Relaxed crystal structures

Ba3SrCa3 (R3), relaxed in r2SCAN:
{"group": "R3", "cell": {"a": 11.263, "c": 10.438}, "sites": [["Sr", "3a", 0, 0, 0], ["Ca", "9b", 0.4329, 0.1423, 0.0159], ["Ba", "9b", 0.5732, 0.8583, 0.0173]]}

Na3BaCa3 (P-6m2), relaxed in r2SCAN:
{"group": "P-6m2", "cell": {"a": 6.92, "c": 7.341}, "sites": [["Na", "3j", 0.4969, 0.5031, 0], ["Ca", "2g", 0, 0, 0.2578], ["Ca", "1d", "1/3", "2/3", 0.5], ["Ba", "1f", "2/3", "1/3", 0.5]]}

Ca3WN3 (Cmcm), relaxed in r2SCAN:
{"group": "Cmcm", "cell": {"a": 8.582, "b": 10.424, "c": 5.167}, "sites": [["W", "4c", 0, 0.194, 0.25], ["N", "4c", 0, 0.3741, 0.25], ["N", "8g", 0.2011, 0.1209, 0.25], ["Ca", "4c", 0, 0.61, 0.25], ["Ca", "8g", 0.2868, 0.3873, 0.25]]}

Ca3ReN3 (Cmcm), relaxed in r2SCAN:
{"group": "Cmcm", "cell": {"a": 8.543, "b": 10.212, "c": 5.062}, "sites": [["Re", "4c", 0, 0.1861, 0.25], ["N", "4c", 0, 0.3733, 0.25], ["N", "8g", 0.2064, 0.1275, 0.25], ["Ca", "4c", 0, 0.6062, 0.25], ["Ca", "8g", 0.2865, 0.3836, 0.25]]}

Ca3OsN3 (Cmcm), relaxed in r2SCAN:
{"group": "Cmcm", "cell": {"a": 8.514, "b": 10.297, "c": 4.99}, "sites": [["Os", "4c", 0, 0.1905, 0.25], ["N", "4c", 0, 0.3769, 0.25], ["N", "8g", 0.2049, 0.1238, 0.25], ["Ca", "4c", 0, 0.606, 0.25], ["Ca", "8g", 0.2866, 0.3834, 0.25]]}

Ca3ReN3 (P63/m), relaxed in r2SCAN:
{"group": "P6_3/m", "cell": {"a": 7.437, "c": 4.995}, "sites": [["Ca", "6h", 0.3535, 0.2493, 0.25], ["Re", "2c", "1/3", "2/3", 0.25], ["N", "6h", 0.1144, 0.3946, 0.25]]}

Ca3H3Cl (P4/nmm), relaxed in r2SCAN:
{"group": "P4/nmm", "origin": 2, "cell": {"a": 3.828, "c": 18.289}, "sites": [["H", "2a", 0.75, 0.25, 0], ["H", "4f", 0.75, 0.25, 0.3124], ["Ca", "2c", 0.25, 0.25, 0.0692], ["Ca", "2c", 0.25, 0.25, 0.7557], ["Ca", "2c", 0.25, 0.25, 0.3847], ["Cl", "2c", 0.25, 0.25, 0.5579]]}

NaBa3Ca3 (I4mm), relaxed in r2SCAN:
{"group": "I4mm", "cell": {"a": 4.546, "c": 35.671}, "sites": [["Na", "2a", 0, 0, 0], ["Ba", "2a", 0, 0, 0.1635], ["Ca", "2a", 0, 0, 0.2972], ["Ba", "2a", 0, 0, 0.4303], ["Ba", "2a", 0, 0, 0.5706], ["Ca", "2a", 0, 0, 0.7393], ["Ca", "2a", 0, 0, 0.855]]}
